Relaxed structures: I4/mmm TiGa3(101) on R-3m HgIn(01-12)

2 cells of TiGa3(101) on 2 of HgIn(01-12), with [010] along [2-1-10]; the film is strained by +1.6% and −2.1% in the plane and +0.7% along its normal. The learned potential PET-MAD placed the film on the substrate, for up to three pairs of terminations. DFT then relaxed up to 6 Å on each side of the interface, with the rest of the substrate held and the rest of the film rigid, and the same atoms of each slab alone.

The interface (24 Ga, 10 Hg, 10 In and 8 Ti atoms), relaxed in r2SCAN+rVV10:
52
Lattice="3.67 0 0 0 9.6322 0 0 0 40.32" pbc="T T F"
Hg 0.014 4.582 7.17
Hg 0.014 9.398 7.17
In 1.849 2.176 7.491
In 1.849 6.992 7.491
Hg 1.824 0.672 10.133
Hg 1.824 5.488 10.133
In 3.664 3.109 10.219
In 3.664 7.925 10.219
Hg 0 2.019 12.978
In 1.835 4.428 12.978
Hg 0 6.836 12.978
In 1.835 9.244 12.978
Hg 1.599 3.552 15.774
Hg 1.866 8.366 15.774
In 3.394 1.252 15.871
In 0.073 6.065 15.874
Hg 2.731 4.775 18.234
Hg 0.751 9.593 18.232
In 2.618 2.11 19.07
In 0.866 6.926 19.07
Ga 0.823 3.982 20.506
Ga 2.66 8.798 20.502
Ti 0.825 1.153 21.242
Ti 2.658 5.968 21.244
Ga 2.659 3.157 22.106
Ga 0.824 7.973 22.105
Ga 2.66 0.456 23
Ga 0.822 5.272 23.001
Ga 0.825 2.463 23.851
Ga 2.658 7.279 23.851
Ti 2.658 4.486 24.729
Ti 0.825 9.302 24.728
Ga 2.658 1.673 25.594
Ga 0.825 6.49 25.594
Ga 0.824 3.687 26.448
Ga 2.659 8.504 26.448
Ga 0.824 0.907 27.318
Ga 2.659 5.723 27.318
Ti 2.658 2.936 28.186
Ti 0.823 7.752 28.186
Ga 2.659 0.136 29.045
Ga 0.824 4.952 29.045
Ga 0.827 2.134 29.909
Ga 2.662 6.95 29.909
Ga 2.657 4.163 30.708
Ga 0.822 8.979 30.708
Ti 2.657 1.377 31.668
Ti 0.822 6.194 31.668
Ga 0.82 3.218 32.577
Ga 2.655 8.034 32.577
Ga 0.823 0.059 33.217
Ga 2.658 4.875 33.217

The strained slab of I4/mmm TiGa3(101) alone (24 Ga and 8 Ti atoms), relaxed in r2SCAN+rVV10:
32
Lattice="3.67 0 0 0 9.6322 0 0 0 25.92" pbc="T T F"
Ga 0.826 4.244 6.537
Ga 2.661 9.06 6.537
Ti 0.826 1.185 7.436
Ti 2.661 6.001 7.436
Ga 2.661 3.144 8.011
Ga 0.826 7.96 8.011
Ga 2.661 0.274 9.102
Ga 0.826 5.09 9.102
Ga 0.826 2.414 9.917
Ga 2.661 7.23 9.917
Ti 2.661 4.442 10.866
Ti 0.826 9.258 10.866
Ga 2.661 1.684 11.693
Ga 0.826 6.5 11.693
Ga 0.826 3.673 12.577
Ga 2.661 8.489 12.577
Ga 0.826 0.893 13.447
Ga 2.661 5.71 13.447
Ti 2.661 2.922 14.315
Ti 0.826 7.738 14.315
Ga 2.661 0.122 15.174
Ga 0.826 4.939 15.174
Ga 0.829 2.12 16.038
Ga 2.664 6.936 16.038
Ga 2.659 4.149 16.837
Ga 0.824 8.965 16.837
Ti 2.659 1.363 17.797
Ti 0.824 6.179 17.797
Ga 0.822 3.204 18.706
Ga 2.657 8.02 18.706
Ga 0.825 0.045 19.345
Ga 2.66 4.861 19.345

The interface (24 Ga, 10 Hg, 10 In and 8 Ti atoms), relaxed in r2SCAN+rVV10:
52
Lattice="3.67 0 0 0 9.6322 0 0 0 40.32" pbc="T T F"
Hg 0.014 4.582 6.849
Hg 0.014 9.398 6.849
In 1.849 2.176 7.17
In 1.849 6.992 7.17
Hg 1.824 0.672 9.812
Hg 1.824 5.488 9.812
In 3.664 3.109 9.898
In 3.664 7.925 9.898
Hg 0 2.019 12.657
In 1.835 4.428 12.657
Hg 0 6.836 12.657
In 1.835 9.244 12.657
Hg 2.068 2.88 15.287
In 0.081 5.782 15.298
In 0.649 0.083 15.363
Hg 1.967 7.165 17.058
Hg 0.32 3.978 17.522
Hg 2.648 0.466 17.682
In 0.261 7.449 19.315
In 2.143 2.696 19.405
Ga 0.321 4.836 20.432
Ga 2.153 9.556 20.424
Ga 0.332 1.743 21.455
Ga 2.153 6.571 21.453
Ti 2.165 3.778 22.201
Ti 0.331 8.598 22.178
Ga 2.168 0.976 23.136
Ga 0.327 5.79 23.136
Ga 0.333 3.039 23.961
Ga 2.167 7.873 23.96
Ga 0.331 0.216 24.855
Ga 2.166 5.031 24.855
Ti 2.168 2.253 25.716
Ti 0.331 7.07 25.71
Ga 0.332 4.255 26.59
Ga 2.167 9.071 26.59
Ga 0.331 1.473 27.453
Ga 2.166 6.289 27.453
Ga 2.166 3.509 28.323
Ga 0.331 8.325 28.323
Ti 2.165 0.717 29.163
Ti 0.33 5.533 29.163
Ga 0.331 2.74 30.077
Ga 2.166 7.557 30.077
Ga 0.333 0.011 30.903
Ga 2.168 4.827 30.903
Ga 2.164 2.056 31.9
Ga 0.329 6.872 31.9
Ti 0.33 4.006 32.605
Ti 2.165 8.822 32.605
Ga 0.328 1.067 33.458
Ga 2.163 5.883 33.458

The strained slab of I4/mmm TiGa3(101) alone (24 Ga and 8 Ti atoms), relaxed in r2SCAN+rVV10:
32
Lattice="3.67 0 0 0 9.6322 0 0 0 25.92" pbc="T T F"
Ga 2.411 0.164 6.527
Ga 0.576 4.981 6.528
Ga 0.576 1.778 7.207
Ga 2.411 6.595 7.207
Ti 2.411 3.616 8.094
Ti 0.576 8.432 8.094
Ga 2.411 0.818 9.04
Ga 0.576 5.634 9.04
Ga 0.576 2.856 9.856
Ga 2.411 7.673 9.856
Ga 0.576 0.021 10.713
Ga 2.411 4.837 10.713
Ti 2.411 2.062 11.589
Ti 0.576 6.878 11.589
Ga 0.577 4.07 12.474
Ga 2.412 8.886 12.474
Ga 0.576 1.288 13.337
Ga 2.411 6.104 13.337
Ga 2.41 3.325 14.207
Ga 0.575 8.141 14.207
Ti 2.409 0.532 15.047
Ti 0.574 5.348 15.047
Ga 0.576 2.556 15.961
Ga 2.411 7.372 15.961
Ga 2.412 4.642 16.787
Ga 0.577 9.459 16.787
Ga 2.409 1.872 17.784
Ga 0.574 6.688 17.784
Ti 0.574 3.822 18.489
Ti 2.409 8.638 18.489
Ga 0.573 0.882 19.342
Ga 2.408 5.698 19.342
